Relaxed surfaces of BaBiSe3 (P212121)

Miller indices refer to the conventional cell with roughly a = 17.3 Å, b = 4.4 Å, c = 16.1 Å. A slab's termination, or an adsorbate's site, needn't be the most stable one. Unless it was free, the lattice is the bulk crystal's, which may come from another functional.

A (001) slab (8 Ba, 8 Bi and 24 Se atoms), relaxed in r2SCAN with the first 22 atoms held:
40
Lattice="4.4804 0 0 0 17.0633 0 0 0 33.5012" pbc="T T F"
Se 1.194 8.06 12.223
Se 1.046 16.591 13.121
Ba 3.387 14.185 13.234
Se 1.047 3.895 13.771
Se 3.489 10.798 14.276
Ba 3.201 1.547 14.457
Bi 1.087 9.06 14.73
Se 3.619 6.921 15.573
Se 1.578 13.871 16.057
Bi 1.076 5.075 16.209
Se 2.953 15.863 16.487
Se 0.713 1.201 17.015
Bi 3.316 11.989 17.292
Se 3.818 3.192 17.444
Se 1.379 10.143 17.928
Bi 3.328 8.004 18.771
Ba 0.961 15.516 19.045
Se 1.248 6.266 19.225
Se 3.287 13.168 19.73
Ba 1.147 2.878 20.267
Se 3.286 0.472 20.381
Se 3.434 9.003 21.278
Se 2.787 11.849 8.009
Se 1.547 9.879 8.4
Bi 1.168 13.675 9.263
Se 3.051 15.56 9.877
Bi 1.233 0.62 10.678
Ba 3.552 10.181 10.782
Se 3.234 2.399 11.139
Se 1.182 12.451 11.646
Ba 3.346 5.63 12.354
Ba 1.105 11.434 21.147
Se 3.423 4.612 21.855
Se 0.994 14.664 22.362
Ba 1.312 6.882 22.719
Bi 3.473 16.443 22.823
Se 0.811 1.504 23.624
Bi 3.409 3.388 24.238
Se 3.788 7.184 25.101
Se 0.547 5.214 25.492

A (100) slab (8 Ba, 8 Bi and 24 Se atoms), relaxed in r2SCAN:
40
Lattice="4.4804 0 0 0 16.3145 0 0 0 33.8069" pbc="T T F"
Se 3.132 15.621 7.874
Bi 3.164 1.685 8.827
Se 2.642 11.551 9.707
Se 3.323 5.677 9.921
Ba 0.881 14.333 9.9
Se 0.92 1.548 10.518
Ba 3.558 8.726 11.362
Bi 1.298 4.879 11.527
Se 1.496 11.394 11.782
Se 3.233 15.147 12.215
Se 1.318 7.142 13.017
Bi 3.315 12.786 13.539
Se 2.933 3.355 13.555
Ba 1.083 0.659 13.983
Se 3.526 9.73 14.666
Se 1.354 13.433 15.326
Ba 3.636 6.246 15.355
Se 1.623 3.76 15.556
Se 3.479 0.495 16.422
Bi 1.143 10.152 16.392
Se 1.239 7.663 17.385
Bi 3.383 14.32 17.415
Se 3.864 4.397 18.251
Ba 1.395 1.912 18.451
Se 3.594 11.039 18.481
Se 1.286 14.741 19.141
Ba 3.323 7.498 19.824
Se 0.693 4.802 20.251
Bi 1.075 11.686 20.268
Se 3.559 1.015 20.79
Se 0.993 9.325 21.592
Se 3.736 13.077 22.024
Bi 3.538 3.278 22.28
Ba 1.318 15.746 22.445
Se 3.16 6.609 23.289
Se 1.083 2.48 23.886
Ba 3.121 10.139 23.907
Se 0.401 12.921 24.1
Bi 0.924 6.472 24.98
Se 0.891 8.85 25.933

A (101) slab (8 Ba, 8 Bi and 24 Se atoms), relaxed in r2SCAN:
40
Lattice="4.4804 0 0 0 23.6076 0 0 0 31.5873" pbc="T T F"
Bi 3.442 5.732 8.278
Se 3.406 8.174 9.084
Se 1.203 4.693 9.62
Se 3.241 17.869 10.313
Bi 1.163 16.297 11.089
Ba 1.149 7.641 11.367
Bi 3.51 3.413 11.802
Se 3.102 14.03 11.986
Bi 1.152 12.313 12.706
Se 3.48 5.801 12.946
Se 2.826 9.943 13.039
Se 1.269 2.424 13.155
Ba 3.101 19.405 13.225
Se 0.973 17.092 13.616
Se 3.728 22.522 14.07
Se 1.53 8.705 14.674
Se 0.707 20.97 15.08
Ba 1.3 5.224 15.272
Se 1.173 12.878 15.289
Ba 3.384 15.341 15.387
Ba 1.144 0.512 16.2
Se 3.413 2.975 16.299
Ba 3.54 10.629 16.316
Se 2.948 18.491 16.507
Se 3.77 7.148 16.913
Se 1.488 16.939 17.517
Se 3.214 22.369 17.971
Se 3.509 13.429 18.432
Ba 0.86 20.055 18.362
Se 0.586 5.91 18.548
Se 1.24 10.052 18.642
Bi 3.392 3.54 18.881
Se 0.862 1.823 19.601
Bi 1.27 12.44 19.785
Ba 3.389 8.212 20.22
Bi 3.403 23.163 20.498
Se 1.001 21.592 21.274
Se 3.443 11.16 21.967
Se 1.166 7.679 22.504
Bi 1.202 10.121 23.309

A (101) slab (8 Ba, 8 Bi and 24 Se atoms), relaxed in r2SCAN:
40
Lattice="4.4804 0 0 0 23.6076 0 0 0 31.5873" pbc="T T F"
Bi 3.425 5.926 8.232
Se 3.391 8.336 9.105
Se 1.184 4.839 9.543
Se 3.238 17.879 10.306
Bi 1.152 16.311 11.085
Ba 1.133 7.73 11.396
Bi 3.522 3.463 11.744
Se 3.11 14.04 12.033
Bi 1.162 12.333 12.759
Se 3.478 5.835 12.912
Se 1.276 2.451 13.082
Se 2.857 9.958 13.08
Ba 3.061 19.445 13.225
Se 0.961 17.109 13.603
Se 3.762 22.561 14.035
Se 1.555 8.704 14.706
Se 0.662 20.941 15.094
Ba 1.31 5.212 15.24
Se 1.192 12.893 15.344
Ba 3.408 15.386 15.416
Ba 1.168 0.467 16.171
Se 3.432 2.96 16.243
Ba 3.551 10.641 16.347
Se 2.902 18.519 16.493
Se 3.795 7.149 16.881
Se 1.522 16.899 17.552
Se 3.201 22.352 17.985
Ba 0.821 20.016 18.362
Se 0.617 5.895 18.507
Se 3.517 13.402 18.506
Se 1.238 10.018 18.676
Bi 3.402 3.52 18.828
Se 0.87 1.813 19.555
Bi 1.282 12.39 19.843
Ba 3.373 8.123 20.191
Bi 3.392 23.149 20.502
Se 0.997 21.582 21.281
Se 3.424 11.014 22.044
Se 1.151 7.517 22.483
Bi 1.185 9.927 23.355

A (010) slab (24 Ba, 24 Bi and 72 Se atoms), relaxed in r2SCAN with the first 56 atoms held:
120
Lattice="16.3145 0 0 0 17.0633 0 0 0 29.5593" pbc="T T F"
Se 2.901 15.452 12.28
Ba 14.53 1.547 12.38
Se 1.604 2.266 12.411
Se 8.606 0.472 12.466
Ba 0.562 5.654 12.513
Bi 10.215 8.004 12.507
Bi 11.694 11.989 12.495
Se 9.256 13.168 12.467
Bi 4.62 3.457 12.584
Se 7.058 4.637 12.612
Se 7.709 9.003 12.613
Ba 15.752 14.185 12.566
Bi 6.1 16.535 12.572
Ba 1.785 10.079 12.699
Se 14.71 10.798 12.668
Se 13.414 6.921 12.798
Se 3.815 7.331 12.947
Se 11.543 3.192 12.997
Se 3.385 5.339 14.322
Se 11.972 1.201 14.372
Se 5.256 1.611 14.521
Ba 9.942 15.516 14.621
Se 15.215 3.895 14.707
Bi 12.777 5.075 14.735
Bi 14.257 9.06 14.747
Se 6.553 14.797 14.651
Se 15.866 16.591 14.706
Bi 2.058 0.528 14.812
Ba 8.719 2.878 14.806
Ba 7.595 11.41 14.753
Bi 3.537 13.606 14.824
Se 9.762 6.266 14.908
Ba 6.373 6.985 14.939
Se 0.449 8.06 14.853
Se 1.099 12.427 14.853
Se 11.058 10.143 15.039
Se 4.343 9.732 15.187
Se 12.929 13.871 15.237
Se 4.772 11.724 16.562
Se 12.5 15.863 16.612
Se 2.901 15.452 16.761
Se 8.606 0.472 16.946
Ba 14.53 1.547 16.861
Se 1.604 2.266 16.892
Se 9.256 13.168 16.947
Ba 0.562 5.654 16.993
Bi 10.215 8.004 16.987
Bi 11.694 11.989 16.975
Ba 15.752 14.185 17.046
Bi 4.62 3.457 17.064
Se 7.058 4.637 17.093
Se 7.709 9.003 17.094
Se 14.71 10.798 17.148
Bi 6.1 16.535 17.053
Ba 1.785 10.079 17.179
Se 13.414 6.921 17.279
Se 8.687 0.456 7.863
Se 1.483 2.533 8.046
Se 7.089 4.817 7.989
Bi 4.821 3.617 8.095
Ba 14.714 1.61 8.162
Ba 0.262 5.758 8.252
Bi 6.294 16.703 8.295
Se 11.699 3.04 8.373
Se 13.448 6.899 8.385
Se 3.822 7.668 8.702
Se 3.33 5.495 9.654
Se 12.038 1.189 9.939
Se 5.43 1.698 10.016
Bi 1.9 0.746 10.147
Bi 12.597 5.043 10.139
Se 6.72 14.787 10.13
Se 15.852 16.579 10.127
Ba 8.815 2.931 10.17
Ba 9.964 15.621 10.215
Se 15.138 3.939 10.31
Se 0.387 8.095 10.37
Se 4.313 9.337 10.371
Se 1.05 12.317 10.436
Se 9.763 6.3 10.48
Ba 6.5 6.874 10.481
Bi 3.371 13.455 10.525
Bi 14.117 8.641 10.617
Se 11.002 10.183 10.621
Ba 7.498 11.399 10.558
Se 12.83 13.951 10.793
Se 12.461 15.903 12.235
Se 4.706 11.891 12.346
Se 11.608 3.36 17.214
Se 3.853 7.371 17.325
Se 3.485 5.419 18.766
Bi 2.198 0.109 18.943
Se 5.313 1.651 18.938
Ba 8.817 2.868 19.001
Bi 12.943 4.923 19.034
Se 15.264 3.786 19.124
Se 6.551 14.832 19.079
Ba 9.815 15.406 19.078
Se 12.002 0.806 19.188
Se 1.176 12.47 19.249
Se 15.927 16.626 19.189
Ba 6.35 7.089 19.344
Se 9.595 6.255 19.43
Se 0.463 8.048 19.433
Bi 14.415 9.278 19.412
Ba 7.5 11.463 19.389
Bi 3.718 13.575 19.421
Se 10.884 10.23 19.543
Se 4.277 9.721 19.62
Se 12.984 14.027 19.905
Se 12.492 16.199 20.857
Se 4.616 11.571 21.186
Se 2.866 15.43 21.175
Bi 10.02 8.171 21.265
Ba 16.053 14.29 21.308
Ba 1.6 10.142 21.397
Se 14.832 11.065 21.513
Bi 11.494 12.149 21.464
Se 9.225 13.349 21.57
Se 7.628 8.988 21.697
